Relaxed structures from a DFT study of these cases:
- a 2-atom Ru cluster on Si(100)-(2×1), with one NH2 and one H on each dimer, and every NH2 on the same side of the row
- a single Ru adatom on Si(100)-(2×1), with one NH2 and one H on each dimer, and every NH2 on the same side of the row
- a 3-atom Ru cluster on Si(100)-(2×1), with one NH2 and one H on each dimer, and every NH2 on the same side of the row

They can include metastable forms and reference structures, such as a clean host or a free molecule. Learned potentials proposed many of the starting structures, and made any amorphous part.

A slab (H28N4Ru3Si56), relaxed in PBEsol with the first 32 atoms held:
91
Lattice="10.8715 0 0 0 10.8715 0 0 0 29.7" pbc="T T F"
H 0.806 0.806 2.006
H 6.239 0.804 2
H 1.912 1.912 2.006
H 7.35 1.914 2
H 3.524 3.524 2.006
H 8.957 3.522 2
H 4.63 4.63 2.006
H 10.068 4.632 2
H 0.804 6.239 2
H 6.242 6.242 2.006
H 7.348 7.348 2.006
H 1.914 7.35 2
H 3.522 8.957 2
H 8.959 8.959 2.006
H 4.632 10.068 2
H 10.066 10.066 2.006
Si 0 0 2.928
Si 5.436 0 2.928
Si 2.718 2.718 2.928
Si 8.154 2.718 2.928
Si 0 5.436 2.928
Si 5.436 5.436 2.928
Si 2.718 8.154 2.928
Si 8.154 8.154 2.928
Si 4.077 1.359 4.287
Si 9.513 1.359 4.287
Si 1.359 4.077 4.287
Si 6.795 4.077 4.287
Si 4.077 6.795 4.287
Si 9.513 6.795 4.287
Si 1.359 9.513 4.287
Si 6.795 9.513 4.287
Si 0.001 2.736 5.646
Si 5.437 2.717 5.614
Si 8.15 5.446 5.618
Si 0.015 8.16 5.612
Si 2.74 10.833 5.627
Si 8.17 10.847 5.649
Si 2.671 5.45 5.671
Si 5.434 8.173 5.695
Si 1.422 1.369 6.933
Si 4.078 4.078 6.945
Si 6.71 1.271 6.971
Si 9.394 4.022 6.981
Si 6.875 6.817 7.003
Si 9.559 9.488 6.986
Si 1.311 6.848 7.068
Si 4.011 9.488 7.101
Si 5.402 5.499 8.242
Si 0.019 0.062 8.261
Si 2.978 2.511 8.277
Si 7.784 2.808 8.317
Si 10.574 5.768 8.437
Si 8.387 8.014 8.403
Si 5.439 10.822 8.439
Si 2.598 8.216 8.555
Si 1.044 3.65 8.871
Ru 9.679 3.69 9.373
Si 9.46 1.401 9.546
Si 4.171 6.854 9.679
Si 6.97 9.448 9.677
Si 6.573 4.219 9.796
Si 1.262 9.767 9.847
Si 4.266 1.236 10.099
Si 9.615 6.907 10.359
Ru 0.704 5.319 10.501
Ru 2.462 3.001 10.601
Si 3.115 5.199 10.93
Si 5.938 7.767 10.965
Si 8.558 10.654 10.963
Si 2.296 0.601 11.13
Si 7.551 5.989 11.056
Si 0.168 3.088 11.245
Si 4.92 3.228 11.156
Si 10.292 9.027 11.155
N 2.043 6.196 12.006
H 2.147 7.214 12.056
H 7.215 1.121 12.363
H 2.578 0.024 12.501
N 8.004 0.475 12.482
H 5.473 2.977 12.536
H 7.706 5.527 12.484
N 5.581 8.353 12.571
H 10.711 8.85 12.598
H 4.987 9.183 12.631
N 10.382 2.519 12.719
H 9.511 1.967 12.769
H 1.741 5.826 12.909
H 7.739 10.66 13.193
H 5.302 7.67 13.276
H 0.15 2.294 13.48

A slab (H28N4Ru3Si56), relaxed in rev-vdW-DF2 with the first 32 atoms held:
91
Lattice="10.8715 0 0 0 10.8715 0 0 0 29.7" pbc="T T F"
H 0.806 0.806 2.006
H 6.239 0.804 2
H 1.912 1.912 2.006
H 7.35 1.914 2
H 3.524 3.524 2.006
H 8.957 3.522 2
H 4.63 4.63 2.006
H 10.068 4.632 2
H 0.804 6.239 2
H 6.242 6.242 2.006
H 7.348 7.348 2.006
H 1.914 7.35 2
H 3.522 8.957 2
H 8.959 8.959 2.006
H 4.632 10.068 2
H 10.066 10.066 2.006
Si 0 0 2.928
Si 5.436 0 2.928
Si 2.718 2.718 2.928
Si 8.154 2.718 2.928
Si 0 5.436 2.928
Si 5.436 5.436 2.928
Si 2.718 8.154 2.928
Si 8.154 8.154 2.928
Si 4.077 1.359 4.287
Si 9.513 1.359 4.287
Si 1.359 4.077 4.287
Si 6.795 4.077 4.287
Si 4.077 6.795 4.287
Si 9.513 6.795 4.287
Si 1.359 9.513 4.287
Si 6.795 9.513 4.287
Si 5.434 2.72 5.627
Si 8.147 5.447 5.632
Si 0.014 8.162 5.624
Si 2.737 10.836 5.643
Si 0.003 2.735 5.664
Si 2.676 5.444 5.688
Si 5.432 8.171 5.704
Si 8.172 10.849 5.661
Si 6.718 1.278 6.99
Si 1.42 1.361 6.97
Si 9.392 4.026 7.006
Si 4.075 4.068 6.982
Si 6.86 6.809 7.026
Si 9.56 9.491 7.01
Si 1.311 6.851 7.087
Si 4.012 9.485 7.119
Si 0.015 0.058 8.311
Si 2.978 2.502 8.335
Si 5.393 5.493 8.289
Si 7.799 2.807 8.357
Si 8.367 8.024 8.422
Si 10.584 5.783 8.487
Si 5.453 10.814 8.454
Si 2.595 8.215 8.589
Si 1.09 3.671 8.967
Ru 9.71 3.69 9.423
Si 9.456 1.399 9.609
Si 4.156 6.848 9.733
Si 6.967 9.451 9.717
Si 6.583 4.22 9.845
Si 1.265 9.762 9.907
Si 4.283 1.208 10.13
Si 9.587 6.929 10.4
Ru 0.71 5.354 10.571
Ru 2.466 3.005 10.723
Si 3.129 5.21 11.046
Si 5.916 7.784 11.02
Si 8.545 10.652 11.031
Si 7.536 5.999 11.135
Si 2.343 0.564 11.211
Si 4.965 3.176 11.213
Si 10.293 9.027 11.235
Si 0.16 3.134 11.351
N 2.072 6.241 12.115
H 2.203 7.256 12.169
H 7.162 1.096 12.437
N 7.95 0.449 12.55
H 5.534 2.908 12.582
H 7.703 5.532 12.558
N 5.545 8.393 12.622
H 2.667 10.812 12.552
H 10.71 8.836 12.674
H 4.942 9.218 12.674
N 10.351 2.596 12.832
H 9.475 2.063 12.889
H 1.758 5.883 13.019
H 7.678 10.62 13.245
H 5.274 7.719 13.338
H 0.098 2.39 13.615
